Relaxed crystal structures

K2LiAlAs2 (Ibam), relaxed in r2SCAN+rVV10:
{"group": "Ibam", "cell": {"a": 6.275, "b": 14.956, "c": 6.246}, "sites": [["K", "8j", 0.228, 0.174, 0], ["Li", "4a", 0, 0, 0.25], ["Al", "4b", 0.5, 0, 0.25], ["As", "8j", 0.2242, 0.4079, 0]]}

LiBa2AlGe2 (Ibam), relaxed in r2SCAN+rVV10:
{"group": "Ibam", "cell": {"a": 6.522, "b": 15.138, "c": 6.462}, "sites": [["Li", "4a", 0, 0, 0.25], ["Ba", "8j", 0.2385, 0.1628, 0], ["Al", "4b", 0.5, 0, 0.25], ["Ge", "8j", 0.2322, 0.4039, 0]]}

K2NaGaAs2 (Ibam), relaxed in r2SCAN+rVV10:
{"group": "Ibam", "cell": {"a": 6.671, "b": 14.743, "c": 6.535}, "sites": [["K", "8j", 0.2401, 0.1727, 0], ["Na", "4a", 0, 0, 0.25], ["Ga", "4b", 0.5, 0, 0.25], ["As", "8j", 0.2032, 0.4046, 0]]}

LiSr2AlGe2 (Ibam), relaxed in r2SCAN+rVV10:
{"group": "Ibam", "cell": {"a": 6.317, "b": 14.434, "c": 6.307}, "sites": [["Li", "4a", 0, 0, 0.25], ["Sr", "8j", 0.2377, 0.1636, 0], ["Al", "4b", 0.5, 0, 0.25], ["Ge", "8j", 0.2334, 0.3959, 0]]}

LiBa2AlSi2 (Ibam), relaxed in r2SCAN+rVV10:
{"group": "Ibam", "cell": {"a": 6.488, "b": 15.075, "c": 6.423}, "sites": [["Li", "4a", 0, 0, 0.25], ["Ba", "8j", 0.2391, 0.163, 0], ["Al", "4b", 0.5, 0, 0.25], ["Si", "8j", 0.2296, 0.4056, 0]]}
